Relaxed structures from a DFT study of an interstitial O2 molecule in amorphous In-Ga oxide (In:Ga = 1:1)

They can include metastable forms and reference structures, such as a clean host or a free molecule. Learned potentials proposed many of the starting structures, and made any amorphous part.

A periodic cell (Ga36In36O110, net moment 2 μB), relaxed in r2SCAN:
182
Lattice="13.3057 0 0 0 13.3057 0 0 0 13.3057" pbc="T T T"
In 11.021 12.907 -0.001
In 8.759 6.212 0.092
O 11.582 10.827 0.058
O 10.262 7.686 0.312
In 0.552 1.614 0.547
O 2.239 5.853 0.464
O 5.285 2.69 0.552
O 8.068 4.184 0.727
In 5.991 8.301 0.73
O 6.647 6.255 0.815
Ga 11.869 4.091 0.874
O 6.022 10.4 0.862
Ga 9.195 2.764 1.066
In 2.889 7.641 1.071
Ga 2.249 11.018 1.238
Ga 7.91 0.013 1.3
O 12.616 5.703 1.334
Ga 3.609 2.802 1.432
O 9.472 12.442 1.403
O 12.062 0.654 1.479
In 12.892 9.653 1.507
O 1.81 9.268 1.629
O 9.324 9.611 1.812
O 0.512 11.479 1.767
O 0.051 3.231 1.932
O 8.059 1.694 1.993
O 10.572 3.511 1.995
In 1.207 5.05 2.026
O 1.268 0.741 2.341
O 4.563 7.915 2.314
O 9.216 6.267 2.384
O 3.469 11.8 2.411
O 6.472 12.99 2.361
O 4.054 1.369 2.516
Ga 9.921 7.988 2.489
O 2.885 3.949 2.648
In 7.173 5.285 2.622
O 11.807 8.22 2.624
Ga 12.825 12.732 2.609
Ga 9.746 11.167 2.695
In 6.092 1.816 2.797
In 5.539 11.188 2.834
O 5.62 3.9 3.047
Ga 2.838 0.127 3.129
O 11.472 11.415 3.272
O 1.099 6.673 3.436
In 13.175 2.073 3.685
O 8.292 3.877 3.737
O 6.268 9.348 3.677
In 10.181 4.655 3.783
Ga 12.636 7.096 3.828
O 8.397 11.298 3.947
Ga 4.099 4.343 3.992
Ga 5.127 7.765 4.079
O 12.014 5.422 4.192
O 6.602 6.605 4.236
O 0.298 9.956 4.162
O 1.219 10.729 4.25
O 12.739 0.126 4.317
O 9.328 8.454 4.277
O 3.792 6.117 4.427
Ga 7.839 9.595 4.569
O 6.819 1.529 4.752
O 11.488 2.902 4.813
O 5.789 12.075 4.841
O 2.482 0.26 4.891
O 1.048 3.195 4.95
Ga 2.141 6.641 4.997
In 7.708 12.989 4.993
Ga 11.553 12.054 5.125
Ga 7.66 3.067 5.251
O 4.029 3.227 5.447
O 12.136 7.918 5.442
O 10.082 13.261 5.371
O 9.125 5.633 5.619
O 1.68 8.333 5.665
Ga 10.493 8.694 5.719
Ga 10.608 1.65 5.838
Ga 7.318 5.983 5.796
O 4.561 8.32 5.785
O 10.566 10.516 5.807
In 12.925 4.404 5.872
In 2.427 2.04 6.096
O 6.622 4.292 6.141
O 3.097 11.067 6.057
O 9.039 2.543 6.312
O 1.087 5.884 6.302
Ga 3.081 9.31 6.282
O 7.867 9.739 6.381
O 12.789 11.8 6.482
In 4.687 12.293 6.507
In 1.477 12.451 6.53
O 0.813 1.117 7.113
In 0.172 7.763 7.077
O 7.886 12.844 7.085
In 4.87 3.942 7.232
O 11.633 5.499 7.209
Ga 9.88 5.964 7.235
In 9.275 11.304 7.213
O 3.28 0.251 7.346
O 9.747 7.835 7.275
O 6.911 6.861 7.392
O 11.263 2 7.576
O 3.816 5.697 7.627
In 4.746 7.485 7.84
Ga 7.713 8.691 7.928
O 0.249 3.87 7.982
O 3.108 3.014 8.085
O 2.995 8.746 8.082
Ga 13.023 2.075 8.167
O 12.274 9.121 8.201
O 1.174 11.031 8.176
Ga 12.553 11.034 8.238
In 9.456 2.768 8.353
O 5.909 9.067 8.428
O 5.617 11.908 8.358
In 2.121 4.894 8.59
O 9.102 4.885 8.591
O 10.843 11.774 8.565
Ga 6.959 13.265 8.656
O 5.49 1.223 8.771
O 8.86 10.002 8.839
Ga 12.356 5.373 8.902
O 0.573 6.495 8.883
O 6.006 4.183 9.023
O 7.895 1.7 9.109
In 3.421 1.184 9.195
Ga 2.125 9.915 9.233
In 10.459 8.464 9.254
In 7.273 5.786 9.418
Ga 5.315 10.478 9.428
O 8.222 7.709 9.633
Ga 6.313 2.553 9.729
O 11.047 6.508 9.789
O 13.031 1.381 9.852
O 3.578 10.67 10.107
O 12.109 4.099 10.226
O 7.785 12.657 10.206
O 2.877 6.531 10.289
In 9.652 11.477 10.312
O 12.979 11.59 10.255
O 5.751 6.999 10.412
O 9.872 2.757 10.458
Ga 1.216 7.216 10.545
O 1.071 9.022 10.477
O 2.285 13.248 10.511
O 1.814 3.916 10.646
Ga 0.442 13.184 10.672
In 10.066 4.869 10.787
Ga 7.012 8.319 10.937
O 6.24 9.992 10.938
O 4.184 2.166 10.954
O 10.789 9.578 10.994
In 8.577 1.094 11.301
In 11.577 1.886 11.309
O 10.448 13.255 11.269
Ga 0.215 4.341 11.412
O 8.033 5.314 11.434
O 6.855 2.494 11.509
Ga 4.263 6.587 11.475
Ga 3.219 11.91 11.465
O 0.166 6.16 11.627
In 12.796 10.082 11.618
Ga 3.207 3.505 11.78
O 4.869 12.542 11.943
O 4.536 4.807 12.009
O 8.727 11.122 12.191
O 13.032 0.444 12.304
In 5.384 1.165 12.428
In 6.677 11.411 12.398
O 7.738 8.24 12.634
O 12.745 3.209 12.68
In 6.438 4.285 12.738
O 10.682 5.134 12.789
O 4.303 7.868 12.783
O 2.124 11.345 12.759
O 7.247 0.153 12.885
O 9.895 1.744 13.001
In 12.076 6.851 13.03
O 13.133 8.606 13.021
In 9.706 9.569 12.99
O 2.454 2.63 13.291

A periodic cell (Ga36In36O110, net moment 2 μB), relaxed in HSE06:
182
Lattice="13.3057 0 0 0 13.3057 0 0 0 13.3057" pbc="T T T"
O 2.437 2.641 0.014
O 11.582 10.822 0.04
In 11.023 12.889 0.004
In 8.745 6.213 0.085
O 10.246 7.683 0.295
O 5.271 2.663 0.531
O 2.236 5.884 0.484
In 0.548 1.613 0.555
O 8.052 4.191 0.711
In 5.989 8.294 0.723
O 6.659 6.268 0.835
Ga 11.867 4.083 0.871
O 6.025 10.385 0.877
Ga 9.18 2.774 1.049
In 2.907 7.654 1.076
Ga 7.902 0.024 1.28
O 12.622 5.689 1.308
Ga 2.243 11.036 1.253
Ga 3.615 2.793 1.441
O 9.459 12.444 1.391
O 12.067 0.63 1.457
In 12.903 9.638 1.471
O 1.809 9.274 1.586
O 9.343 9.622 1.806
O 0.498 11.457 1.796
O 0.047 3.229 1.937
O 8.035 1.706 1.963
O 10.554 3.524 1.976
In 1.207 5.053 2.012
O 1.266 0.739 2.337
O 4.569 7.93 2.316
O 6.46 12.993 2.331
O 9.215 6.281 2.383
O 3.464 11.806 2.434
O 4.053 1.38 2.548
Ga 9.924 7.998 2.485
O 2.884 3.957 2.639
In 7.159 5.288 2.621
O 11.814 8.223 2.604
Ga 12.807 12.726 2.615
Ga 9.737 11.181 2.693
In 6.092 1.806 2.806
In 5.541 11.205 2.839
O 5.613 3.892 3.042
Ga 2.83 0.135 3.145
O 11.448 11.442 3.291
O 1.081 6.672 3.422
In 13.193 2.074 3.691
O 8.289 3.903 3.736
O 6.256 9.378 3.705
In 10.172 4.674 3.757
Ga 12.625 7.099 3.824
Ga 4.092 4.348 3.986
O 8.397 11.312 3.954
Ga 5.131 7.78 4.077
O 11.989 5.434 4.188
O 6.589 6.605 4.235
O 0.297 9.957 4.169
O 12.724 0.146 4.305
O 9.329 8.48 4.269
O 1.238 10.676 4.264
O 3.773 6.118 4.428
Ga 7.839 9.612 4.577
O 6.867 1.53 4.734
O 11.498 2.91 4.793
O 5.797 12.11 4.845
O 2.447 0.278 4.9
O 1.032 3.173 4.986
Ga 2.121 6.652 4.98
In 7.725 12.992 5.016
Ga 11.547 12.075 5.137
Ga 7.674 3.079 5.25
O 12.121 7.924 5.432
O 10.086 13.286 5.374
O 4.009 3.256 5.459
O 9.112 5.637 5.627
O 1.682 8.335 5.682
Ga 10.484 8.703 5.719
Ga 10.618 1.673 5.824
Ga 7.312 5.982 5.793
O 4.543 8.328 5.776
O 10.572 10.525 5.828
In 12.913 4.407 5.86
In 2.437 2.042 6.111
O 6.607 4.292 6.123
O 3.105 11.08 6.077
O 9.055 2.567 6.31
O 1.031 5.911 6.255
Ga 3.072 9.324 6.289
O 7.881 9.721 6.39
O 12.796 11.837 6.489
In 4.707 12.276 6.518
In 1.493 12.467 6.556
In 0.156 7.758 7.058
O 7.902 12.813 7.09
O 0.871 1.118 7.185
In 4.858 3.983 7.223
O 11.617 5.451 7.21
Ga 9.877 5.955 7.239
In 9.282 11.28 7.236
O 3.331 0.267 7.339
O 9.76 7.826 7.273
O 6.894 6.855 7.386
O 11.287 2.022 7.557
O 3.8 5.71 7.661
In 4.744 7.494 7.801
Ga 7.708 8.682 7.939
O 0.276 3.879 7.99
O 3.142 3.021 8.106
O 3.023 8.771 8.086
Ga 13.037 2.088 8.179
O 12.281 9.113 8.191
O 1.174 11.019 8.165
Ga 12.557 11.03 8.225
In 9.488 2.773 8.347
O 5.646 11.877 8.348
O 5.907 9.046 8.446
O 9.094 4.877 8.593
O 10.847 11.745 8.581
In 2.137 4.874 8.653
Ga 6.981 13.243 8.66
O 8.869 9.982 8.844
O 5.514 1.169 8.862
Ga 12.364 5.372 8.891
O 0.582 6.49 8.871
O 6.024 4.171 8.998
O 7.923 1.702 9.065
In 3.44 1.186 9.196
In 10.466 8.458 9.242
Ga 2.125 9.918 9.237
In 7.268 5.783 9.424
Ga 5.307 10.465 9.432
O 8.204 7.699 9.627
Ga 6.37 2.549 9.691
O 11.034 6.5 9.76
O 13.006 1.376 9.855
O 3.574 10.679 10.111
O 12.107 4.109 10.218
O 7.846 12.671 10.187
O 2.862 6.509 10.32
In 9.659 11.464 10.322
O 13.006 11.588 10.26
O 5.756 6.976 10.437
O 9.889 2.746 10.451
Ga 1.206 7.211 10.541
O 1.072 9.016 10.471
O 2.289 13.243 10.487
O 1.807 3.92 10.677
Ga 0.449 13.192 10.672
In 10.067 4.864 10.779
Ga 7.002 8.312 10.936
O 6.236 9.989 10.94
O 4.142 2.139 10.986
O 10.786 9.568 10.981
In 8.592 1.086 11.299
In 11.575 1.87 11.322
O 10.454 13.238 11.298
Ga 0.196 4.345 11.415
O 8.035 5.299 11.426
O 6.858 2.482 11.484
Ga 4.263 6.572 11.485
Ga 3.225 11.925 11.467
O 0.144 6.164 11.619
In 12.777 10.072 11.588
Ga 3.2 3.489 11.806
O 4.881 12.532 11.948
O 4.538 4.792 12.023
O 8.706 11.082 12.174
O 13.047 0.464 12.3
In 5.395 1.156 12.396
In 6.666 11.385 12.42
O 7.722 8.228 12.631
O 12.729 3.21 12.679
In 6.438 4.258 12.723
O 10.669 5.145 12.772
O 4.31 7.854 12.791
O 2.151 11.399 12.787
O 7.249 0.136 12.862
O 9.878 1.753 12.99
In 12.059 6.844 13.029
O 13.096 8.604 12.991
In 9.709 9.567 12.99

A periodic cell (Ga36In36O110, charge -1, net moment 1 μB), relaxed in r2SCAN:
182
Lattice="13.3057 0 0 0 13.3057 0 0 0 13.3057" pbc="T T T"
O 2.274 3.002 0.091
In 8.728 6.186 0.082
O 11.572 10.809 0.073
O 2.173 5.975 0.335
O 10.233 7.67 0.331
O 3.473 0.665 0.455
In 0.573 1.553 0.516
O 5.245 2.656 0.617
O 8.026 4.167 0.73
In 5.981 8.309 0.748
O 6.642 6.272 0.844
Ga 11.853 4.039 0.868
O 6.007 10.411 0.863
Ga 9.156 2.748 1.067
In 2.856 7.694 1.06
O 12.601 5.655 1.302
Ga 2.252 10.979 1.3
Ga 7.858 13.3 1.312
O 9.435 12.434 1.417
O 12.068 0.604 1.457
Ga 3.534 2.703 1.456
In 12.889 9.657 1.544
O 1.774 9.252 1.769
O 9.297 9.6 1.817
O 0.019 3.197 1.905
In 1.236 5.001 1.86
O 0.54 11.459 1.889
O 8.035 1.675 2.004
O 10.537 3.495 1.983
O 4.531 7.928 2.312
O 1.246 0.776 2.406
O 9.207 6.25 2.393
O 6.422 13.004 2.388
Ga 9.906 7.974 2.484
O 3.456 11.817 2.453
O 2.903 4.009 2.608
In 7.169 5.307 2.648
O 11.795 8.209 2.618
Ga 12.81 12.729 2.644
Ga 9.722 11.155 2.703
O 4.016 1.527 2.841
In 6.075 1.859 2.806
In 5.519 11.189 2.847
O 5.646 3.941 3.126
Ga 2.83 0.152 3.171
O 1.07 6.605 3.338
O 11.462 11.369 3.279
In 13.181 2.075 3.683
O 8.283 3.864 3.739
O 6.248 9.341 3.667
In 10.17 4.63 3.786
Ga 12.64 7.081 3.807
Ga 4.072 4.342 3.989
O 8.365 11.288 3.953
Ga 5.091 7.76 4.072
O 11.979 5.43 4.196
O 12.666 0.137 4.336
O 6.587 6.634 4.258
O 9.309 8.445 4.273
O 3.78 6.132 4.432
Ga 7.816 9.575 4.571
O 6.8 1.532 4.768
O 11.469 2.896 4.8
O 2.409 0.254 4.926
Ga 2.094 6.664 4.89
O 5.755 12.052 4.864
O 1.033 3.19 4.969
In 7.666 12.986 5
Ga 11.505 12.031 5.122
Ga 7.637 3.073 5.258
O 12.136 7.932 5.414
O 1.585 8.397 5.449
O 10.039 13.25 5.369
O 3.975 3.266 5.476
O 9.08 5.623 5.627
Ga 10.485 8.672 5.712
Ga 10.589 1.641 5.822
Ga 7.28 5.984 5.816
O 4.493 8.357 5.758
O 10.505 10.499 5.803
In 12.92 4.423 5.855
O 3.001 11.078 5.975
In 2.407 2.032 6.12
O 6.601 4.288 6.168
O 1.058 5.949 6.239
Ga 2.968 9.321 6.166
O 9.023 2.54 6.309
O 7.801 9.711 6.387
O 12.748 11.754 6.456
In 4.616 12.259 6.506
In 1.414 12.454 6.526
In 0.212 7.809 7.035
O 0.779 1.111 7.127
O 7.84 12.831 7.097
In 4.835 3.943 7.245
O 11.582 5.433 7.194
Ga 9.844 5.945 7.242
In 9.211 11.277 7.208
O 9.729 7.817 7.26
O 3.25 0.238 7.37
O 6.832 6.862 7.399
O 11.232 1.98 7.57
O 3.774 5.686 7.656
In 4.636 7.508 7.782
Ga 7.62 8.682 7.943
O 0.245 3.873 7.96
O 2.78 8.69 7.957
O 3.092 2.989 8.117
Ga 12.989 2.088 8.161
O 12.246 9.104 8.168
Ga 12.502 11.01 8.225
O 1.118 11.05 8.181
O 5.577 11.866 8.343
In 9.426 2.747 8.352
O 5.801 9.054 8.426
O 10.79 11.745 8.547
In 2.101 4.867 8.631
O 9.044 4.865 8.59
Ga 6.902 13.226 8.673
O 8.802 9.982 8.838
O 5.439 1.17 8.875
Ga 12.329 5.381 8.877
O 0.554 6.483 8.856
O 5.961 4.152 9.038
O 7.856 1.676 9.098
In 3.366 1.148 9.245
In 10.42 8.455 9.229
Ga 2.056 9.889 9.201
In 7.212 5.77 9.426
Ga 5.251 10.473 9.459
O 8.171 7.69 9.617
Ga 6.3 2.529 9.738
O 10.994 6.494 9.741
O 12.987 1.376 9.84
O 3.509 10.581 10.099
O 12.058 4.085 10.181
O 7.753 12.629 10.212
O 2.852 6.554 10.305
In 9.621 11.455 10.31
O 12.879 11.552 10.253
O 0.993 8.996 10.444
O 2.196 13.094 10.412
O 9.819 2.737 10.463
O 5.726 6.977 10.45
Ga 1.171 7.195 10.539
O 1.761 3.949 10.644
Ga 0.364 13.147 10.629
In 10.024 4.859 10.768
O 6.237 9.96 10.918
O 4.016 2.131 11.046
Ga 6.985 8.286 10.951
O 10.753 9.54 10.994
In 8.514 1.067 11.322
In 11.523 1.854 11.302
O 10.388 13.237 11.266
Ga 0.141 4.324 11.396
O 7.99 5.284 11.432
O 6.768 2.444 11.529
Ga 4.228 6.597 11.508
Ga 3.151 11.854 11.5
O 0.071 6.151 11.582
In 12.766 10.044 11.627
O 4.876 12.458 11.712
Ga 3.133 3.557 11.83
O 4.514 4.811 12.014
O 8.708 11.114 12.2
O 12.956 0.407 12.268
In 5.264 1.08 12.445
In 6.643 11.393 12.364
O 12.684 3.172 12.649
O 7.732 8.231 12.637
In 6.378 4.225 12.772
O 10.64 5.131 12.767
O 4.304 7.896 12.796
O 2.196 10.996 12.777
O 7.173 0.123 12.904
O 2.431 0.28 13.043
O 9.84 1.715 13.006
In 12.048 6.843 13.046
In 9.675 9.55 12.995
O 13.123 8.594 13.055
In 10.985 12.883 13.302

A periodic cell (Ga36In36O110, charge -1, net moment 1 μB), relaxed in HSE06:
182
Lattice="13.3057 0 0 0 13.3057 0 0 0 13.3057" pbc="T T T"
In 10.993 12.867 0.003
O 2.276 2.999 0.099
In 8.715 6.192 0.075
O 11.574 10.805 0.06
O 10.22 7.67 0.322
O 3.464 0.67 0.432
O 2.186 5.981 0.376
In 0.568 1.556 0.528
O 5.24 2.647 0.591
O 8.01 4.181 0.713
In 5.986 8.308 0.744
Ga 11.857 4.03 0.87
O 6.669 6.303 0.877
O 6.014 10.4 0.878
Ga 9.14 2.763 1.048
In 2.883 7.693 1.067
Ga 7.852 0.007 1.293
O 12.609 5.641 1.278
Ga 2.25 10.98 1.309
O 12.077 0.578 1.444
O 9.425 12.439 1.404
Ga 3.545 2.71 1.455
In 12.906 9.634 1.516
O 1.776 9.242 1.735
O 9.316 9.612 1.812
O 0.016 3.192 1.913
In 1.235 5.003 1.869
O 0.532 11.428 1.918
O 8.008 1.691 1.969
O 10.521 3.509 1.963
O 4.544 7.942 2.315
O 1.241 0.769 2.405
O 9.212 6.26 2.401
O 6.42 13.005 2.367
Ga 9.908 7.984 2.481
O 3.451 11.815 2.471
O 2.892 3.998 2.615
O 11.799 8.212 2.605
Ga 12.805 12.716 2.649
In 7.159 5.311 2.651
Ga 9.714 11.17 2.701
O 4.019 1.519 2.828
In 6.073 1.849 2.814
In 5.52 11.207 2.854
O 5.637 3.934 3.116
Ga 2.824 0.157 3.18
O 1.05 6.604 3.342
O 11.439 11.397 3.297
In 13.189 2.071 3.69
O 8.28 3.888 3.74
O 6.234 9.372 3.699
In 10.162 4.647 3.76
Ga 12.625 7.086 3.808
Ga 4.066 4.344 3.986
O 8.366 11.302 3.96
Ga 5.094 7.773 4.072
O 11.955 5.442 4.202
O 12.661 0.15 4.325
O 6.574 6.631 4.26
O 9.307 8.47 4.267
O 3.758 6.132 4.427
Ga 7.815 9.594 4.578
O 6.844 1.532 4.747
O 11.471 2.904 4.782
O 2.389 0.269 4.931
Ga 2.078 6.672 4.886
O 5.76 12.086 4.871
O 1.009 3.169 5
In 7.679 12.988 5.023
Ga 11.497 12.051 5.131
Ga 7.647 3.084 5.257
O 12.12 7.946 5.404
O 10.042 13.275 5.369
O 3.956 3.285 5.485
O 1.578 8.398 5.475
O 9.067 5.625 5.641
O 4.469 8.357 5.749
Ga 10.471 8.683 5.712
Ga 10.59 1.664 5.812
In 12.906 4.425 5.849
Ga 7.273 5.981 5.816
O 10.508 10.509 5.824
O 3.005 11.087 5.986
In 2.41 2.034 6.131
O 6.582 4.286 6.148
O 1.016 5.963 6.212
Ga 2.956 9.331 6.177
O 9.029 2.559 6.311
O 7.817 9.695 6.395
O 12.751 11.783 6.462
In 4.625 12.247 6.514
In 1.423 12.464 6.539
In 0.181 7.797 7.019
O 7.858 12.803 7.102
O 0.819 1.11 7.178
In 4.824 3.972 7.239
O 11.578 5.415 7.197
Ga 9.845 5.94 7.247
In 9.219 11.255 7.234
O 9.744 7.81 7.259
O 3.283 0.245 7.363
O 6.818 6.856 7.394
O 11.245 2.002 7.555
O 3.763 5.694 7.686
In 4.635 7.513 7.752
O 0.258 3.875 7.963
O 2.817 8.713 7.966
Ga 7.617 8.672 7.95
O 3.114 2.991 8.128
Ga 12.995 2.093 8.167
O 12.251 9.097 8.162
O 1.118 11.037 8.168
Ga 12.507 11.007 8.214
In 9.443 2.749 8.349
O 5.596 11.848 8.333
O 5.801 9.038 8.434
O 9.043 4.859 8.593
O 10.795 11.717 8.568
In 2.105 4.851 8.664
Ga 6.919 13.214 8.672
O 8.81 9.963 8.846
O 5.456 1.135 8.922
Ga 12.333 5.383 8.873
O 0.56 6.476 8.852
O 5.979 4.142 9.015
O 7.871 1.681 9.067
In 3.383 1.145 9.241
In 10.425 8.451 9.222
Ga 2.056 9.89 9.202
In 7.209 5.765 9.43
Ga 5.247 10.463 9.455
O 8.156 7.681 9.609
Ga 6.328 2.523 9.712
O 10.983 6.491 9.724
O 12.962 1.368 9.84
O 3.507 10.595 10.09
O 12.059 4.098 10.179
O 7.801 12.643 10.193
O 2.843 6.54 10.335
In 9.623 11.445 10.322
O 12.915 11.553 10.261
O 0.994 8.991 10.438
O 2.207 13.104 10.411
O 9.836 2.726 10.454
O 5.732 6.962 10.464
Ga 1.166 7.19 10.537
Ga 0.376 13.159 10.635
O 1.757 3.95 10.663
In 10.025 4.853 10.761
Ga 6.979 8.284 10.946
O 6.23 9.96 10.917
O 10.752 9.536 10.984
O 4.005 2.12 11.052
In 8.524 1.059 11.319
In 11.52 1.84 11.313
O 10.39 13.22 11.297
Ga 0.132 4.328 11.399
O 7.99 5.27 11.423
O 6.775 2.429 11.507
Ga 4.235 6.584 11.513
Ga 3.155 11.854 11.5
O 0.066 6.153 11.585
In 12.752 10.036 11.605
O 4.88 12.449 11.732
Ga 3.135 3.544 11.84
O 4.523 4.798 12.02
O 8.685 11.074 12.183
O 12.967 0.43 12.268
In 5.269 1.074 12.426
In 6.631 11.371 12.384
O 12.672 3.177 12.649
O 7.722 8.224 12.627
In 6.384 4.192 12.746
O 10.624 5.148 12.75
O 4.318 7.876 12.806
O 2.227 11.007 12.793
O 7.171 0.107 12.885
O 9.823 1.726 12.994
In 12.031 6.832 13.043
O 13.084 8.59 13.03
In 9.681 9.55 12.996
O 2.425 0.307 13.057

A periodic cell (Ga36In36O110, charge -2), relaxed in r2SCAN:
182
Lattice="13.3057 0 0 0 13.3057 0 0 0 13.3057" pbc="T T T"
O 2.264 2.93 0.039
In 11 12.884 0.006
In 8.718 6.196 0.066
O 11.62 10.827 0.081
O 2.468 13.171 0.079
O 2.213 6.047 0.323
O 10.237 7.672 0.344
In 0.655 1.458 0.503
O 3.595 0.626 0.62
O 5.261 2.637 0.667
O 8.035 4.176 0.738
In 5.989 8.305 0.758
Ga 11.91 4.005 0.881
O 6.647 6.276 0.868
O 5.997 10.406 0.867
In 2.845 7.803 1.022
Ga 9.166 2.758 1.071
Ga 2.165 11.287 1.079
O 12.635 5.643 1.266
Ga 7.853 13.291 1.318
Ga 3.5 2.54 1.438
O 9.443 12.442 1.425
O 12.08 0.63 1.457
In 12.974 9.661 1.53
O 1.851 9.458 1.592
In 1.288 5.016 1.816
O 9.32 9.613 1.802
O 0.066 3.196 1.877
O 0.495 11.527 1.898
O 8.039 1.676 1.989
O 10.558 3.504 1.973
O 4.518 7.934 2.306
O 1.288 0.842 2.442
O 9.229 6.26 2.405
O 3.419 11.803 2.45
O 2.921 3.957 2.537
Ga 9.932 7.988 2.468
O 6.477 12.983 2.469
O 11.827 8.238 2.607
In 7.191 5.316 2.661
Ga 9.713 11.154 2.712
Ga 12.73 12.742 2.679
In 6.082 1.874 2.798
In 5.459 11.187 2.835
O 4.035 1.561 2.981
Ga 2.862 0.142 3.179
O 5.688 3.953 3.173
O 1.088 6.644 3.296
O 11.435 11.398 3.322
In 13.217 2.094 3.663
O 8.314 3.866 3.739
O 6.241 9.343 3.661
In 10.191 4.65 3.776
Ga 12.657 7.102 3.798
Ga 4.059 4.302 3.943
O 8.38 11.274 3.983
Ga 5.089 7.75 4.057
O 12.003 5.447 4.178
O 6.601 6.65 4.265
O 9.325 8.463 4.266
O 12.632 0.184 4.353
O 3.774 6.104 4.393
Ga 7.806 9.565 4.574
O 6.808 1.543 4.767
O 11.48 2.92 4.792
O 2.364 0.243 4.926
Ga 2.102 6.664 4.86
O 5.734 12.026 4.87
O 1.041 3.2 4.979
In 7.632 12.98 4.968
Ga 11.479 12.056 5.159
Ga 7.645 3.082 5.253
O 12.141 7.947 5.406
O 1.593 8.403 5.42
O 10.021 13.274 5.38
O 3.963 3.281 5.474
O 9.085 5.642 5.635
O 4.492 8.329 5.749
Ga 10.487 8.681 5.721
Ga 10.593 1.663 5.811
In 12.921 4.431 5.849
Ga 7.285 5.992 5.824
O 10.505 10.507 5.834
O 3.014 11.067 5.986
In 2.414 2.022 6.106
O 6.616 4.293 6.177
O 1.053 5.965 6.208
Ga 2.979 9.31 6.151
O 9.028 2.558 6.314
O 7.793 9.688 6.395
O 12.738 11.796 6.48
In 4.636 12.23 6.534
In 1.421 12.452 6.53
In 0.224 7.821 7.022
O 7.807 12.823 7.083
O 0.812 1.115 7.18
In 4.844 3.938 7.236
O 11.583 5.438 7.186
In 9.182 11.274 7.218
Ga 9.846 5.955 7.256
O 9.742 7.826 7.275
O 3.264 0.225 7.356
O 6.828 6.858 7.41
O 11.232 1.995 7.563
O 3.779 5.68 7.654
In 4.641 7.5 7.785
O 2.777 8.668 7.938
O 0.25 3.881 7.952
Ga 7.62 8.675 7.967
O 3.1 2.987 8.108
O 12.251 9.117 8.143
Ga 12.984 2.101 8.164
O 1.124 11.031 8.159
Ga 12.498 11.026 8.241
In 9.408 2.733 8.36
O 5.789 9.057 8.435
O 5.583 11.852 8.371
O 10.769 11.754 8.544
In 2.11 4.859 8.631
O 9.042 4.863 8.594
Ga 6.903 13.226 8.68
O 0.564 6.478 8.838
O 5.432 1.159 8.852
Ga 12.332 5.388 8.868
O 8.803 9.973 8.854
O 5.954 4.128 9.045
O 7.835 1.674 9.123
In 3.361 1.151 9.221
In 10.456 8.481 9.247
Ga 2.061 9.873 9.18
In 7.199 5.75 9.437
Ga 5.226 10.467 9.488
O 8.163 7.676 9.627
O 10.995 6.502 9.726
O 12.948 1.401 9.848
Ga 6.246 2.506 9.783
O 3.477 10.604 10.093
O 12.049 4.09 10.162
O 12.875 11.577 10.21
O 7.75 12.616 10.221
O 2.855 6.53 10.311
In 9.644 11.446 10.326
O 5.711 6.96 10.449
O 0.99 8.966 10.396
O 2.176 13.182 10.43
O 9.804 2.738 10.466
Ga 1.172 7.174 10.531
O 1.763 3.925 10.63
Ga 0.343 13.173 10.612
In 10.015 4.863 10.754
O 6.224 9.936 10.93
O 4.066 2.132 11.013
Ga 6.976 8.263 10.963
O 10.836 9.579 10.999
In 8.486 1.055 11.336
In 11.496 1.859 11.326
O 10.376 13.237 11.284
Ga 0.137 4.297 11.379
O 7.972 5.261 11.433
Ga 4.222 6.577 11.529
Ga 3.031 11.885 11.514
O 6.744 2.401 11.563
O 0.078 6.125 11.57
In 12.973 10.134 11.689
O 4.799 12.384 11.749
Ga 3.141 3.524 11.812
O 4.512 4.787 12.027
O 8.707 11.082 12.201
O 12.95 0.395 12.268
In 6.634 11.371 12.366
In 5.174 1.018 12.506
O 1.773 10.961 12.512
O 12.681 3.158 12.636
O 7.734 8.208 12.639
O 10.625 5.152 12.742
In 6.367 4.175 12.803
O 4.326 7.916 12.775
O 7.132 0.087 12.923
O 9.829 1.716 13.007
In 12.041 6.832 13.023
In 9.769 9.567 12.979
O 13.121 8.57 13.053
